Relaxed structures from a DFT study of gaseous RuCl(CO); name: carbonylchlororuthenium

They can include metastable forms and fragments. An ion may have rearranged or come apart. Learned potentials proposed many of the starting structures.

The neutral form of RuCl(CO) (1 C, 1 Cl, 1 O and 1 Ru atoms, quartet), relaxed in ωB97X-D3(BJ):
4
pbc="F F F"
Ru 0.429 -0.455 0.227
Cl 1.899 -2.034 1.04
C -0.798 0.855 -0.438
O -1.53 1.634 -0.829

The cation of RuCl(CO) (1 C, 1 Cl, 1 O and 1 Ru atoms, charge +1, triplet), relaxed in ωB97X-D3(BJ):
4
pbc="F F F"
Ru -0.267 -1.265 -0.233
Cl 1.536 -1.023 0.902
C -0.57 0.587 -0.322
O -0.7 1.701 -0.346

The anion of RuCl(CO) (1 C, 1 Cl, 1 O and 1 Ru atoms, charge -1, triplet), relaxed in ωB97X-D3(BJ):
4
pbc="F F F"
Ru 0.374 -0.411 0.206
Cl 1.889 -2.097 1.025
C -0.76 0.844 -0.412
O -1.502 1.664 -0.819
